Relaxed surfaces of DyFe5B2 (Immm)

Miller indices refer to the conventional cell with roughly a = 3.3 Å, b = 6.6 Å, c = 8.7 Å. A slab's termination, or an adsorbate's site, needn't be the most stable one. Unless it was free, the lattice is the bulk crystal's, which may come from another functional.

A (103) slab (10 B, 5 Dy and 25 Fe atoms, net moment 56.6 μB), relaxed in r2SCAN:
40
Lattice="6.5992 0 0 -3.2996 6.5513 0 0 0 25.0998" pbc="T T F"
B 3.3 1.111 7.792
Dy 0 4.857 8.108
Fe 3.3 4.931 8.22
Fe 1.278 0.53 8.311
Fe 5.321 0.53 8.311
Fe 2.115 2.755 8.259
Fe 4.485 2.755 8.259
B 0 2.219 8.722
B 3.3 3.447 9.867
Fe -2.067 5.181 10.303
Fe 2.067 5.181 10.303
Fe 0 0.779 10.372
Dy 3.3 0.751 10.426
Fe -1.216 2.926 10.425
Fe 1.216 2.926 10.425
B 0 4.655 10.864
B 3.3 5.883 11.976
Fe 1.212 1.077 12.533
Fe 5.387 1.077 12.533
Fe 0 3.224 12.55
Dy 3.3 3.224 12.55
Fe -1.212 5.371 12.567
Fe 1.212 5.371 12.567
B 3.3 0.565 13.123
B 0 1.793 14.235
Fe -1.216 3.522 14.675
Fe 1.216 3.522 14.675
Fe 0 5.669 14.728
Dy 3.3 5.697 14.673
Fe 2.067 1.268 14.796
Fe 4.532 1.268 14.796
B 3.3 3.001 15.233
B 0 4.23 16.378
Fe 2.115 3.694 16.841
Fe 4.485 3.694 16.841
Fe -1.278 5.918 16.789
Fe 1.278 5.918 16.789
Fe 3.3 1.517 16.879
Dy 0 1.592 16.992
B 3.3 5.338 17.308

A (001) slab (6 B, 3 Dy and 15 Fe atoms, net moment 34.7 μB), relaxed in r2SCAN with the first 8 atoms held:
24
Lattice="3.2671 0 0 0 6.5992 0 0 0 26.9821" pbc="T T F"
Fe 1.634 2.081 12.018
Fe 1.634 4.518 12.018
B 1.634 0 12.792
B 0 3.3 12.788
Fe 0 1.219 13.563
Fe 0 5.38 13.563
Fe 1.634 0 14.964
Dy 1.634 3.3 14.964
Fe 0 1.245 7.69
Fe 0 5.354 7.69
B 1.634 0 8.324
B 0 3.3 8.537
Fe 1.634 2.091 9.184
Fe 1.634 4.508 9.184
Dy 0 0 10.604
Fe 0 3.3 10.651
Fe 0 1.221 16.361
Fe 0 5.378 16.361
B 0 3.3 17.111
B 1.634 0 17.155
Fe 1.634 2.071 17.926
Fe 1.634 4.528 17.926
Dy 0 0 19.176
Fe 0 3.3 19.259

A (100) slab (14 B, 7 Dy and 35 Fe atoms, net moment 77.4 μB), relaxed in r2SCAN:
56
Lattice="6.5992 0 0 0 8.6956 0 0 0 25.1412" pbc="T T F"
Fe 1.993 1.373 7.732
Fe 4.607 1.373 7.732
Dy 3.3 4.348 7.668
Fe 1.993 7.322 7.732
Fe 4.607 7.322 7.732
B 0 2.201 7.841
Fe 0 4.348 7.832
B 0 6.494 7.841
Dy 0 0 9.304
Fe 3.3 0 9.296
B 3.3 2.209 9.297
Fe 1.238 2.962 9.336
Fe 5.361 2.962 9.336
Fe 1.238 5.733 9.336
Fe 5.361 5.733 9.336
B 3.3 6.487 9.297
Fe 2.087 1.399 10.939
Fe 4.512 1.399 10.939
B 0 2.178 10.937
Dy 3.3 4.348 10.948
B 0 6.517 10.937
Fe 2.087 7.297 10.939
Fe 4.512 7.297 10.939
Fe 0 4.348 10.956
Dy 0 0 12.571
Fe 3.3 0 12.571
B 3.3 2.167 12.571
Fe 1.22 2.939 12.571
Fe 5.38 2.939 12.571
Fe 1.22 5.757 12.571
Fe 5.38 5.757 12.571
B 3.3 6.528 12.571
Fe 2.087 1.399 14.203
Fe 4.512 1.399 14.203
B 0 2.178 14.204
Fe 0 4.348 14.185
Dy 3.3 4.348 14.194
B 0 6.517 14.204
Fe 2.087 7.297 14.203
Fe 4.512 7.297 14.203
Dy 0 0 15.837
Fe 3.3 0 15.845
B 3.3 2.209 15.845
Fe 1.238 2.962 15.805
Fe 5.361 2.962 15.805
Fe 1.238 5.733 15.805
Fe 5.361 5.733 15.805
B 3.3 6.487 15.845
B 0 2.201 17.3
Fe 0 4.348 17.309
B 0 6.494 17.3
Fe 1.993 1.373 17.409
Fe 4.607 1.373 17.409
Fe 1.993 7.322 17.409
Fe 4.607 7.322 17.409
Dy 3.3 4.348 17.473

A (010) slab (8 B, 4 Dy and 20 Fe atoms, net moment 46.6 μB), relaxed in r2SCAN:
32
Lattice="3.2671 0 0 0 8.6956 0 0 0 27.6765" pbc="T T F"
Fe 0 2.999 7.737
Fe 0 5.697 7.737
Dy 0 0 8.867
B 1.634 2.18 8.926
Fe 1.634 4.348 8.924
B 1.634 6.516 8.926
Fe 0 2.925 10.127
Fe 0 5.771 10.127
Fe 1.634 1.387 10.96
Fe 1.634 7.309 10.96
Fe 0 0 12.175
B 0 2.165 12.2
Dy 1.634 4.348 12.201
B 0 6.531 12.2
Fe 1.634 1.395 13.404
Fe 1.634 7.301 13.404
Fe 0 2.953 14.272
Fe 0 5.743 14.272
Dy 0 0 15.476
B 1.634 2.183 15.476
Fe 1.634 4.348 15.501
B 1.634 6.513 15.476
Fe 0 2.961 16.717
Fe 0 5.735 16.717
Fe 1.634 1.423 17.55
Fe 1.634 7.273 17.55
Fe 0 0 18.752
B 0 2.168 18.751
Dy 1.634 4.348 18.809
B 0 6.528 18.751
Fe 1.634 1.349 19.94
Fe 1.634 7.346 19.94

A (011) slab (8 B, 4 Dy and 20 Fe atoms, net moment 45 μB), relaxed in r2SCAN:
32
Lattice="3.2671 0 0 0 10.9162 0 0 0 25.8536" pbc="T T F"
Dy 0 0.006 7.819
Fe 0 3.01 8.524
Fe 1.634 8.464 8.548
B 1.634 1.689 9.022
B 0 7.236 9.196
Fe 0 5.294 10.101
Fe 1.634 10.804 10.204
Fe 1.634 3.452 10.283
Fe 0 8.971 10.3
Fe 0 1.619 10.446
Fe 1.634 7.039 10.439
B 1.634 5.181 11.573
B 0 10.665 11.639
Fe 0 3.855 12.109
Fe 1.634 9.283 12.117
Dy 1.634 1.483 12.943
Dy 0 6.912 12.911
Fe 1.634 4.541 13.745
Fe 0 10.028 13.737
B 1.634 8.647 14.215
B 0 3.214 14.28
Fe 0 1.356 15.414
Fe 1.634 6.776 15.407
Fe 0 4.943 15.571
Fe 0 8.508 15.649
Fe 1.634 10.34 15.554
Fe 1.634 3.102 15.753
B 1.634 1.16 16.658
B 0 6.707 16.831
Fe 1.634 5.385 17.329
Fe 0 10.848 17.306
Dy 1.634 8.389 18.035

A (121) slab (10 B, 5 Dy and 25 Fe atoms, net moment 55.5 μB), relaxed in r2SCAN:
40
Lattice="5.6973 0 0 0.0019 7.3353 0 0 0 25.621" pbc="T T F"
Fe 4.049 5.008 7.777
B 3.539 7.002 7.974
Dy 4.814 2.079 8.187
Fe 1.923 0.99 8.312
Fe 1.824 5.904 8.348
Fe 2.068 3.486 8.448
B 0.229 4.563 8.85
Fe 5.316 6.646 9.009
B 2.68 1.993 10.018
Fe 3.198 7.242 9.997
Fe 0.961 0.705 10.546
Fe 0.86 3.143 10.468
Dy 3.834 4.347 10.571
Fe 1.067 5.549 10.628
B 5.025 6.737 11.143
Fe 4.445 1.516 11.212
Fe 2.288 2.07 12.15
B 1.689 4.162 12.242
Fe 0.038 2.881 12.81
Fe 5.624 5.347 12.751
Dy 2.887 6.549 12.81
Fe 0.148 0.415 12.87
B 4.084 1.6 13.379
Fe 3.484 3.692 13.471
Fe 1.327 4.246 14.409
B 0.749 6.361 14.478
Fe 4.706 0.213 14.993
Dy 1.939 1.415 15.05
Fe 4.811 5.057 15.075
Fe 4.912 2.619 15.153
B 3.092 3.769 15.603
Fe 2.577 5.856 15.624
Fe 0.458 6.452 16.612
B 5.543 1.199 16.771
Fe 3.705 2.276 17.173
Fe 3.849 4.772 17.309
Fe 3.95 7.194 17.273
Dy 0.958 3.684 17.434
B 2.235 6.096 17.647
Fe 1.723 0.754 17.844

A (112) slab (20 B, 10 Dy and 50 Fe atoms, net moment 113.5 μB), relaxed in r2SCAN:
80
Lattice="7.3353 0 0 2.967 10.524 0 0 0 27.5168" pbc="T T F"
Fe 3.643 7.736 7.813
Fe 8.512 7.67 7.788
Fe 6.091 7.839 7.803
Fe 7.215 0.701 8.697
Fe 4.99 5.809 8.687
Dy 2.131 5.014 8.799
Dy 7.236 10.4 8.788
B 7.097 6.299 8.874
B 9.687 9.086 8.868
B 4.623 3.681 9.044
B 1.894 1.07 9.11
Fe 6.631 4.193 9.276
Fe 4.471 9.523 9.263
Fe 3.208 2.449 10.007
Fe 5.63 2.212 10.122
Fe 0.755 2.414 10.123
Fe 3.343 7.497 10.137
Fe 5.82 7.609 10.125
Fe 8.274 7.77 10.091
Fe 7.218 5.741 10.974
Fe 2.099 0.515 11.075
B 4.183 0.995 11.279
B 6.744 3.603 11.341
B 1.966 6.238 11.28
B 4.542 8.881 11.332
Dy 9.502 10.196 11.325
Dy 4.33 4.944 11.361
Fe 1.514 4.115 11.64
Fe 6.658 9.374 11.64
Fe 2.899 2.268 12.538
Fe 5.358 2.366 12.525
Fe 3.15 7.639 12.548
Fe 7.755 2.128 12.569
Fe 5.557 7.39 12.569
Fe 8.023 7.501 12.551
Fe 4.251 0.394 13.402
Fe 2.067 5.652 13.409
B 1.595 3.518 13.74
B 6.345 0.877 13.764
Dy 6.547 4.829 13.758
B 4.162 6.141 13.777
B 6.748 8.781 13.753
Dy 4.362 10.091 13.758
Fe 3.691 4.006 14.108
Fe 8.842 9.264 14.115
Fe 7.536 2.268 14.948
Fe 5.338 7.53 14.948
Fe 2.607 2.019 14.969
Fe 5.07 2.157 14.966
Fe 7.735 7.292 14.992
Fe 2.859 7.39 14.979
Fe 6.435 0.284 15.877
Fe 4.244 5.543 15.876
B 1.216 0.777 16.185
B 3.792 3.42 16.237
Dy 1.428 4.714 16.156
B 6.349 6.055 16.176
B 8.91 8.663 16.238
Dy 6.558 9.986 16.192
Fe 3.659 9.143 16.442
Fe 5.875 3.918 16.543
Fe 4.819 1.888 17.425
Fe 7.273 2.049 17.392
Fe 2.415 2.161 17.379
Fe 5.003 7.245 17.394
Fe 7.463 7.446 17.395
Fe 2.55 7.209 17.51
Fe 6.462 5.465 18.241
Fe 1.287 0.135 18.254
B 3.864 8.588 18.407
B 8.471 5.977 18.473
B 3.406 0.572 18.649
B 5.996 3.359 18.643
Dy 3.627 4.644 18.718
Dy 8.824 9.782 18.729
Fe 8.103 3.849 18.83
Fe 5.878 8.957 18.82
Fe 7.003 1.819 19.714
Fe 2.115 1.922 19.704
Fe 4.582 1.988 19.729

A (013) slab (16 B, 8 Dy and 40 Fe atoms, net moment 92.5 μB), relaxed in r2SCAN:
64
Lattice="3.2671 0 0 0 21.6231 0 0 0 25.9553" pbc="T T F"
Fe 1.634 1.666 7.718
Fe 0 3.425 8.41
B 0 5.579 8.532
Fe 1.634 14.227 8.458
Fe 1.634 6.949 8.584
B 1.634 16.345 8.551
Fe 0 17.695 8.557
Dy 1.634 20.374 9.025
Dy 0 9.625 9.067
Fe 0 1.209 9.411
Fe 1.634 4.806 9.517
Fe 1.634 12.025 9.545
Fe 0 15.568 9.538
B 1.634 2.618 9.649
B 0 13.367 9.569
Fe 1.634 17.359 10.349
Fe 0 6.548 10.356
B 0 21.223 10.935
B 1.634 10.39 11.004
Fe 1.634 8.212 11.118
Fe 0 19.021 11.096
Fe 1.634 1.032 11.186
Fe 0 11.838 11.242
Dy 0 3.493 11.642
Dy 1.634 14.295 11.666
Fe 1.634 5.964 12.094
Fe 0 16.766 12.091
Fe 0 9.6 12.198
Fe 1.634 20.426 12.165
B 0 7.406 12.342
B 1.634 18.224 12.328
Fe 0 0.487 12.946
Fe 1.634 11.276 13.01
B 1.634 4.357 13.613
B 0 15.162 13.627
Fe 1.634 2.163 13.757
Fe 0 12.96 13.791
Fe 0 5.8 13.862
Fe 1.634 16.621 13.865
Dy 1.634 8.271 14.313
Dy 0 19.092 14.289
Fe 1.634 21.549 14.713
Fe 0 3.551 14.837
Fe 0 10.732 14.769
Fe 1.634 14.365 14.859
B 0 1.373 14.951
B 1.634 12.164 15.021
Fe 1.634 5.216 15.599
Fe 0 16.027 15.606
B 0 9.145 16.306
Fe 0 6.957 16.438
Fe 1.634 17.818 16.417
B 1.634 20.02 16.387
Fe 0 21.361 16.411
Fe 1.634 10.554 16.544
Dy 1.634 2.139 16.888
Dy 0 13.012 16.93
Fe 0 4.814 17.371
B 1.634 6.184 17.423
Fe 1.634 15.691 17.398
B 0 17.041 17.405
Fe 1.634 8.338 17.545
Fe 0 19.16 17.497
Fe 0 10.097 18.238

A (130) slab (24 B, 12 Dy and 60 Fe atoms, net moment 133.5 μB), relaxed in r2SCAN:
96
Lattice="7.3353 0 0 2.9729 14.007 0 0 0 26.2881" pbc="T T F"
Dy 3.121 13.901 7.712
Fe 6.286 4.288 8.52
Fe 8.047 6.679 8.534
Fe 5.918 13.727 8.544
Fe 4.171 11.325 8.568
Fe 6.587 11.422 8.612
Fe 2.25 2.076 8.74
B 7.569 2.554 8.677
Fe 3.762 4.164 8.692
Fe 1.315 4.361 8.667
B 2.684 5.905 8.744
Fe 7.49 9.141 8.718
B 5.503 9.675 8.735
Fe 9.038 11.222 8.744
B 7.96 13.011 8.673
Dy 3.065 8.549 9.304
Dy 5.153 1.602 9.443
Fe 0.668 1.216 10.296
Fe 4.163 5.962 10.253
Fe 5.868 8.243 10.255
Fe 9.367 13 10.295
B 2.792 0.671 10.447
B 5.319 4.144 10.415
Fe 6.619 5.91 10.377
B 7.955 7.689 10.402
B 3.184 11.128 10.439
Fe 4.483 12.913 10.391
Fe 7.389 3.557 10.546
Fe 6.945 12.863 10.544
Fe 1.738 5.876 10.577
Fe 5.256 10.589 10.576
Dy 2.948 3.214 11.333
Dy 8.149 10.217 11.335
Fe 4.185 0.614 12.143
Fe 5.792 2.827 12.14
Fe 2.006 7.634 12.135
Fe 3.635 9.821 12.139
Fe 6.654 0.503 12.222
B 0.577 2.252 12.228
B 3.167 5.778 12.231
Fe 4.472 7.505 12.167
B 5.751 9.25 12.233
B 8.347 12.775 12.227
Fe 1.784 0.43 12.337
Fe 5.249 5.168 12.318
Fe 6.943 7.443 12.311
Fe 3.109 12.174 12.333
Dy 8.103 4.823 13.137
Dy 5.961 11.818 13.151
Fe 1.972 2.204 13.951
Fe 3.619 4.467 13.955
Fe 7.121 9.198 13.977
Fe 8.815 11.473 13.97
B 3.179 0.382 14.06
Fe 6.906 2.02 14.145
Fe 4.437 2.131 14.066
B 5.717 3.866 14.061
Fe 3.094 6.82 14.149
B 8.313 7.392 14.055
Fe 2.257 9.137 14.122
B 3.561 10.864 14.057
Fe 8.272 13.814 14.148
Fe 4.722 9.007 14.153
Dy 5.915 6.425 14.953
Dy 3.781 13.427 14.956
Fe 7.119 3.778 15.744
Fe 1.473 6.052 15.712
Fe 4.991 10.766 15.711
Fe 6.675 13.084 15.742
B 0.964 1.963 15.841
B 3.545 5.513 15.849
Fe 2.246 3.728 15.897
B 6.109 8.953 15.886
Fe 7.445 10.731 15.911
B 8.745 12.498 15.873
Fe 3.087 1.418 15.992
Fe 4.697 3.641 15.993
Fe 8.196 8.399 16.033
Fe 2.565 10.679 16.036
Dy 5.938 1.033 16.845
Dy 3.663 8.093 16.984
Fe 1.506 0.558 17.548
Fe 5.026 5.419 17.544
B 4.045 10.736 17.544
B 3.522 0.08 17.611
B 6.104 3.631 17.615
B 8.561 6.966 17.553
Fe 6.574 7.5 17.57
Fe 5.414 12.28 17.621
Fe 2.967 12.478 17.596
Fe 0.811 2.915 17.744
Fe 7.477 5.219 17.676
Fe 2.558 5.316 17.72
Fe 6.017 9.963 17.754
Fe 7.778 12.353 17.768
Dy 3.608 2.74 18.576
